Relaxed surfaces of CsSrAsSe4 (Pnma)

Miller indices refer to the conventional cell with roughly a = 18.3 Å, b = 7.2 Å, c = 7.0 Å. A slab's termination, or an adsorbate's site, needn't be the most stable one. Unless it was free, the lattice is the bulk crystal's, which may come from another functional.

A (100) slab (4 As, 4 Cs, 16 Se and 4 Sr atoms), relaxed in r2SCAN+rVV10 with the first 14 atoms held:
28
Lattice="6.956 0 0 0 7.1659 0 0 0 33.4219" pbc="T T F"
Sr 1.989 1.791 12.584
Se 0.974 5.374 12.684
As 5.406 1.791 13.823
Se 4.059 3.645 14.191
Se 4.059 7.104 14.191
Se 0.28 1.791 15.227
Cs 6.844 5.374 16.066
Cs 3.366 1.791 17.355
Se 3.758 5.374 18.195
Se 0.581 0.062 19.231
Se 0.581 3.521 19.231
As 1.928 5.374 19.599
Se 4.452 1.791 20.738
Sr 5.467 5.374 20.838
Cs 0.194 1.791 8.367
Se 6.634 5.374 9.059
Se 2.895 0.062 10.068
Se 2.895 3.521 10.068
As 1.549 5.374 10.418
Se 5.973 1.791 11.575
Sr 4.949 5.374 11.678
Sr 1.471 1.791 21.744
Se 2.495 5.374 21.847
As 5.027 1.791 23.004
Se 6.373 3.645 23.353
Se 6.373 7.103 23.353
Se 3.156 1.791 24.363
Cs 3.672 5.374 25.055

A (010) slab (8 As, 8 Cs, 32 Se and 8 Sr atoms), relaxed in r2SCAN+rVV10 with the first 24 atoms held:
56
Lattice="6.956 0 0 0 18.3308 0 0 0 30.8361" pbc="T T F"
Se 4.452 0.556 13.627
Cs 3.366 3.938 13.627
Se 0.28 6.067 13.627
As 5.406 7.471 13.627
Sr 1.989 8.709 13.627
Se 5.982 9.721 13.627
Cs 0.112 13.104 13.627
Se 3.198 15.232 13.627
As 5.028 16.636 13.627
Sr 1.489 17.875 13.627
Se 0.581 2.062 15.356
Se 2.897 11.228 15.356
Se 4.059 7.103 15.48
Se 6.375 16.268 15.48
Sr 5.467 0.456 17.21
As 1.928 1.695 17.21
Se 3.758 3.098 17.21
Cs 6.844 5.227 17.21
Se 0.974 8.61 17.21
Sr 4.967 9.621 17.21
As 1.55 10.86 17.21
Se 6.676 12.264 17.21
Cs 3.59 14.393 17.21
Se 2.504 17.775 17.21
Se 0.29 1.742 8.312
Se 3.188 10.907 8.312
Se 3.517 3.12 9.891
Se 6.917 12.285 9.891
As 1.772 1.603 10.042
Cs 0.018 5.122 9.951
As 1.706 10.769 10.042
Cs 3.46 14.287 9.951
Se 0.961 8.578 10.36
Se 2.517 17.743 10.36
Sr 5.308 0.689 10.52
Sr 5.126 9.854 10.52
Se 4.076 7.126 11.739
Se 6.358 16.291 11.739
Se 0.618 2.136 12.02
Se 2.86 11.302 12.02
Se 4.096 7.029 18.816
Se 6.338 16.194 18.816
Se 0.598 2.04 19.097
Se 2.88 11.205 19.097
Sr 1.83 8.477 20.316
Sr 1.648 17.642 20.316
Se 4.439 0.588 20.476
Se 5.995 9.753 20.476
As 5.25 7.562 20.795
As 5.184 16.728 20.795
Cs 3.496 4.043 20.886
Se 0.039 6.045 20.945
Cs 6.938 13.209 20.886
Se 3.439 15.211 20.945
Se 3.768 7.423 22.525
Se 6.666 16.589 22.525

A (210) slab (8 As, 8 Cs, 32 Se and 8 Sr atoms), relaxed in r2SCAN+rVV10 with the first 28 atoms held:
56
Lattice="6.956 0 0 0 23.2684 0 0 0 25.6418" pbc="T T F"
As 1.928 0.232 10.366
As 1.55 11.866 10.366
Se 0.28 5.883 10.495
Se 3.198 17.517 10.495
Sr 4.967 10.89 11.129
Sr 5.467 22.524 11.129
Se 4.059 7.841 11.317
Se 6.375 19.475 11.317
Se 0.581 1.663 11.6
Se 2.897 13.297 11.6
Cs 3.366 4.206 11.807
Se 0.974 10.093 11.752
Cs 0.112 15.84 11.807
Se 2.504 21.727 11.752
Cs 6.844 7.428 13.835
Cs 3.59 19.062 13.835
Se 4.452 1.541 13.89
Se 5.982 13.175 13.89
Se 4.059 9.971 14.042
Se 6.375 21.606 14.042
Se 0.581 3.793 14.324
Se 2.897 15.427 14.324
Sr 1.489 0.744 14.513
Sr 1.989 12.378 14.513
Se 3.758 5.751 15.146
Se 6.676 17.385 15.146
As 5.406 11.403 15.276
As 5.028 23.037 15.276
Cs 6.736 3.053 8.284
Se 4.008 5.665 8.331
Cs 3.698 14.687 8.284
Se 6.426 17.299 8.331
Se 6.042 8.886 8.366
Se 4.392 20.52 8.366
Se 2.929 11.036 8.68
Se 0.549 22.67 8.68
Sr 1.951 8.124 9.173
Sr 1.527 19.758 9.173
Se 3.758 1.331 9.514
Se 6.676 12.965 9.514
As 5.396 7.028 9.577
As 5.038 18.663 9.577
As 1.918 4.606 16.065
Se 0.28 10.304 16.128
As 1.56 16.24 16.065
Se 3.198 21.938 16.128
Sr 5.429 3.51 16.468
Sr 5.005 15.145 16.468
Se 6.407 0.598 16.962
Se 4.027 12.232 16.962
Se 2.564 2.748 17.276
Se 0.53 5.969 17.311
Se 0.914 14.383 17.276
Se 2.948 17.603 17.311
Cs 3.258 8.581 17.358
Cs 0.22 20.216 17.358

A (110) slab (8 As, 8 Cs, 32 Se and 8 Sr atoms), relaxed in r2SCAN+rVV10 with the first 28 atoms held:
56
Lattice="6.956 0 0 0 19.6817 0 0 0 31.3456" pbc="T T F"
Cs 3.366 4.32 12.57
Se 6.676 13.379 12.876
Se 6.375 17.738 13.029
Se 4.059 7.943 13.144
As 1.55 12.071 13.387
Se 4.452 1.17 13.802
Sr 4.967 10.918 13.838
Sr 1.489 0.228 14.17
Se 0.974 9.975 14.207
As 5.028 18.756 14.621
Se 0.581 3.203 14.864
Se 2.897 13.089 14.98
Se 3.198 17.448 15.132
Cs 6.844 6.825 15.438
Cs 0.112 15.466 15.907
Se 3.758 4.843 16.213
Se 4.059 9.202 16.366
Se 6.375 19.088 16.482
As 1.928 3.535 16.724
Se 5.982 12.315 17.139
Sr 5.467 2.381 17.175
Se 2.504 1.439 17.544
Sr 1.989 11.373 17.507
As 5.406 10.219 17.958
Se 2.897 14.348 18.201
Se 0.581 4.552 18.317
Se 0.28 8.912 18.469
Cs 3.59 17.971 18.775
Se 0.251 0.373 8.408
Cs 6.614 4.121 8.765
Se 3.514 2.171 9.371
Se 3.825 6.774 9.625
As 1.746 0.855 10.065
Se 5.975 9.812 10.58
Sr 5.298 0.142 10.872
Se 2.486 18.6 11.15
As 5.272 7.693 11.168
Sr 1.842 8.789 11.23
Se 2.919 11.709 11.539
Se 0.086 6.251 11.645
Se 0.601 2.064 11.719
Cs 3.506 15.299 12.096
Cs 3.45 6.992 19.249
Se 6.355 0.545 19.626
Se 6.87 16.04 19.701
Se 4.037 10.581 19.806
Sr 5.114 13.502 20.116
Se 4.47 3.69 20.196
As 1.684 14.598 20.178
Sr 1.658 2.467 20.473
Se 0.981 12.479 20.766
As 5.21 1.754 21.28
Se 3.131 15.517 21.721
Se 3.442 0.438 21.975
Cs 0.342 18.17 22.58
Se 6.705 2.236 22.937

A (310) slab (12 As, 12 Cs, 48 Se and 12 Sr atoms), relaxed in r2SCAN+rVV10 with the first 40 atoms held:
84
Lattice="6.956 0 0 0 28.252 0 0 0 31.2228" pbc="T T F"
Cs 0.112 20.771 12.615
Se 0.581 4.017 12.839
Se 4.452 1.724 12.864
Sr 4.967 15.785 12.94
Se 2.897 18.238 12.92
Se 3.758 6.1 13.254
Se 0.28 10.752 13.32
Sr 1.489 1.067 13.634
Se 4.059 12.835 13.734
Se 0.974 15.129 13.71
Se 6.375 26.867 13.653
Cs 3.59 24.334 13.959
As 1.928 5.189 14.322
As 5.028 0.264 14.576
Cs 3.366 9.371 14.939
Se 0.581 6.838 15.245
Se 5.982 18.576 15.189
Se 2.897 20.87 15.164
Sr 5.467 4.385 15.265
Se 6.676 22.952 15.579
Se 3.198 27.605 15.644
Se 2.504 3.729 16.034
Se 4.059 15.467 15.978
Sr 1.989 17.92 15.958
Se 6.375 1.436 16.059
Cs 6.844 12.934 16.283
As 1.55 22.041 16.647
As 5.406 17.116 16.901
Cs 0.112 26.224 17.264
Se 4.452 7.177 17.513
Se 0.581 9.47 17.489
Sr 4.967 21.238 17.589
Se 2.897 23.691 17.57
Se 3.758 11.553 17.903
Se 0.28 16.205 17.969
Se 6.375 4.067 18.303
Sr 1.489 6.52 18.283
Se 4.059 18.288 18.383
Se 0.974 20.581 18.359
Cs 3.59 1.534 18.608
Se 0.572 26.708 8.236
Se 4.462 24.647 8.426
Se 3.791 0.543 8.601
Se 6.635 21.557 8.983
Cs 3.817 18.954 9.31
Sr 1.644 24.12 9.525
As 1.921 27.965 9.622
As 5.177 23.07 9.946
Cs 3.284 3.607 10.277
Se 2.948 15.433 10.496
Se 0.541 1.346 10.572
Se 6.032 13.244 10.618
Sr 5.458 27.1 10.577
Se 6.673 17.461 10.922
Se 3.403 22.001 11.024
Se 3.996 10.089 11.26
Se 2.483 26.622 11.487
Sr 1.939 12.712 11.59
Se 6.352 24.205 11.621
Cs 6.743 7.603 11.793
As 1.56 16.59 11.963
As 5.389 11.686 12.192
As 1.911 10.62 19.031
As 5.038 5.715 19.259
Cs 3.265 14.702 19.43
Sr 5.417 9.593 19.633
Se 2.874 26.352 19.602
Se 5.961 23.935 19.736
Se 0.518 12.217 19.963
Se 6.881 0.305 20.199
Se 3.195 4.844 20.301
Se 2.554 9.061 20.605
Sr 1.98 23.457 20.646
Se 6.426 6.872 20.727
Se 4.019 20.959 20.651
Cs 6.762 18.698 20.946
As 1.699 27.487 21.277
As 5.399 22.592 21.601
Sr 5.122 26.437 21.698
Cs 0.339 3.351 21.913
Se 3.157 0.749 22.24
Se 0.313 21.762 22.622
Se 0.984 25.91 22.796
Se 4.05 23.849 22.987
